Relaxed structures: Fm-3m K2S(110) on P3121 AlAsO4(01-12)

2 cells of K2S(110) on 1 of AlAsO4(01-12), with [1-10] along [2-1-10]; the film is strained by −4.2% and −4.8% in the plane and +4.1% along its normal. The learned potential PET-MAD placed the film on the substrate, for up to three pairs of terminations. DFT then relaxed up to 6 Å on each side of the interface, with the rest of the substrate held and the rest of the film rigid, and the same atoms of each slab alone.

The interface (18 Al, 18 As, 28 K, 72 O and 14 S atoms), relaxed in r2SCAN+rVV10:
150
Lattice="4.9585 0 0 0 14.1191 0 0 0 51.2" pbc="T T F"
O 3.459 9.316 6.742
O 2.095 3.025 7.208
O 4.76 0.698 7.647
O 4.281 5.431 7.636
O 1.508 7.55 7.66
As 3.171 4.163 8.043
As 2.613 8.801 8.015
Al 0.727 2.214 8.126
O 2.534 13.107 8.191
Al 0.78 6.212 8.499
O 0.008 12.183 8.504
As 4.095 13.603 8.599
O 4.285 3.105 8.744
O 1.782 10.094 8.833
O 1.953 4.907 8.906
Al 1.63 11.778 8.925
O 3.569 8.296 9.365
O 1.459 1.613 9.595
O 0.967 6.855 10.15
O 3.972 13.967 10.255
O 1.796 12.07 10.894
Al 3.614 8.933 10.977
O 4.242 5.036 11.063
As 1.125 1.987 11.193
O 4.547 10.475 11.302
As 0.222 6.349 11.539
Al 2.819 13.523 11.491
O 4.486 2.2 11.632
O 1.927 3.401 11.571
O 2.071 9.417 11.691
Al 3.6 3.691 11.929
As 1.114 10.758 11.919
O 1.722 0.654 12.011
O 4.238 7.649 11.995
O 1.236 5.972 12.833
O 3.72 13.052 12.906
O 3.716 4.123 13.625
O 1.241 11.162 13.551
O 4.201 9.442 14.447
O 1.759 2.447 14.462
Al 1.12 6.404 14.529
As 3.593 13.457 14.538
O 4.437 0.767 14.834
As 2.731 3.742 14.933
O 2.001 7.886 14.856
Al 0.239 10.801 14.933
O 4.437 6.716 15.033
O 2.001 13.716 15.011
Al 1.12 1.079 15.337
As 3.593 8.146 15.328
O 1.759 5.036 15.404
O 4.201 12.161 15.419
O 3.716 3.36 16.241
O 1.241 10.44 16.315
O 1.236 1.511 17.033
O 3.72 8.55 16.96
Al 3.6 3.792 17.937
O 1.722 6.83 17.855
As 1.114 10.845 17.947
O 4.238 13.954 17.871
O 1.958 12.274 18.242
As 0.252 1.13 18.341
O 4.48 5.274 18.264
Al 2.718 8.189 18.341
O 1.958 4.104 18.441
O 4.48 11.104 18.419
As 1.114 5.533 18.736
Al 3.6 12.586 18.745
O 4.238 2.424 18.812
O 1.722 9.549 18.828
O 1.236 0.748 19.649
O 3.72 7.828 19.723
O 1.241 5.938 20.368
O 3.716 13.018 20.442
Al 1.191 1.224 21.338
As 3.623 8.26 21.343
O 1.746 11.373 21.39
O 4.458 9.691 21.631
O 4.296 4.236 21.664
O 4.487 1.49 21.763
O 2.079 2.67 21.813
Al 0.345 5.655 21.839
O 2.039 8.515 21.816
As 2.746 12.664 21.757
O 4.279 7.019 22.245
Al 1.125 9.958 22.221
O 1.827 13.983 22.239
As 3.671 2.838 22.334
O 3.751 12.307 23.046
O 1.608 5.564 23.06
O 1.196 10.217 23.945
O 3.845 2.824 23.99
As 1.396 5.609 24.717
Al 3.706 12.706 24.728
O 4.721 5.811 25.041
O 4.688 0.015 25.084
O 4.335 8.639 25.311
O 1.828 4.145 25.364
As 0.374 9.995 25.394
O 2.208 6.862 25.51
O 2.147 12.943 25.507
Al 3.084 2.905 25.57
O 4.287 11.323 25.6
O 1.915 1.51 25.915
As 1.112 0.059 26.04
Al 3.919 7.066 25.974
O 1.352 9.98 26.709
O 3.93 3.092 27.004
K 1.094 4.154 27.816
K 2.965 11.479 27.828
S 0.613 13.695 28.107
S 4.204 6.733 28.174
K 1.75 8.287 28.395
K 3.032 1.455 28.459
K 4.509 4.91 30.733
K 4.812 11.96 30.877
S 2.133 3.047 31.04
K 4.661 8.317 30.971
S 2.276 10.181 30.967
K 4.718 1.302 31.106
K 2.205 1.347 33.646
K 2.206 4.756 33.647
S 4.685 6.581 33.645
K 2.205 8.406 33.646
K 2.206 11.815 33.647
S 4.685 13.641 33.645
K 4.685 1.226 36.359
S 2.206 3.051 36.357
K 4.684 4.877 36.358
K 4.685 8.286 36.359
S 2.206 10.111 36.357
K 4.684 11.936 36.358
K 2.205 1.347 39.07
K 2.206 4.756 39.071
S 4.685 6.581 39.069
K 2.205 8.406 39.07
K 2.206 11.815 39.071
S 4.685 13.641 39.069
K 4.681 1.231 41.732
K 4.682 4.877 41.73
K 4.681 8.29 41.732
K 4.682 11.936 41.73
S 2.201 3.053 41.833
S 2.201 10.113 41.833
S 4.683 6.584 44.32
S 4.683 13.643 44.32
K 2.202 1.256 44.484
K 2.204 4.85 44.484
K 2.202 8.316 44.484
K 2.204 11.909 44.484

The strained slab of Fm-3m K2S(110) alone (28 K and 14 S atoms), relaxed in r2SCAN+rVV10:
42
Lattice="4.9585 0 0 0 14.1191 0 0 0 30.24" pbc="T T F"
K 2.204 1.206 6.995
K 2.206 4.799 6.993
K 2.204 8.265 6.995
K 2.206 11.858 6.993
S 4.685 6.533 7.157
S 4.685 13.593 7.157
S 2.204 3.004 9.645
S 2.204 10.063 9.645
K 4.685 1.181 9.745
K 4.685 4.827 9.748
K 4.685 8.241 9.745
K 4.685 11.886 9.748
K 2.207 1.298 12.409
K 2.208 4.707 12.41
S 4.687 6.532 12.407
K 2.207 8.357 12.409
K 2.208 11.766 12.41
S 4.687 13.591 12.407
K 4.687 1.177 15.122
S 2.208 3.002 15.119
K 4.686 4.827 15.121
K 4.687 8.236 15.122
S 2.208 10.062 15.119
K 4.686 11.887 15.121
K 2.207 1.298 17.833
K 2.208 4.707 17.834
S 4.687 6.532 17.831
K 2.207 8.357 17.833
K 2.208 11.766 17.834
S 4.687 13.591 17.831
K 4.683 1.182 20.494
K 4.684 4.827 20.492
K 4.683 8.241 20.494
K 4.684 11.887 20.492
S 2.203 3.004 20.596
S 2.203 10.064 20.596
S 4.685 6.535 23.083
S 4.685 13.594 23.083
K 2.204 1.207 23.247
K 2.206 4.8 23.247
K 2.204 8.267 23.247
K 2.206 11.86 23.247
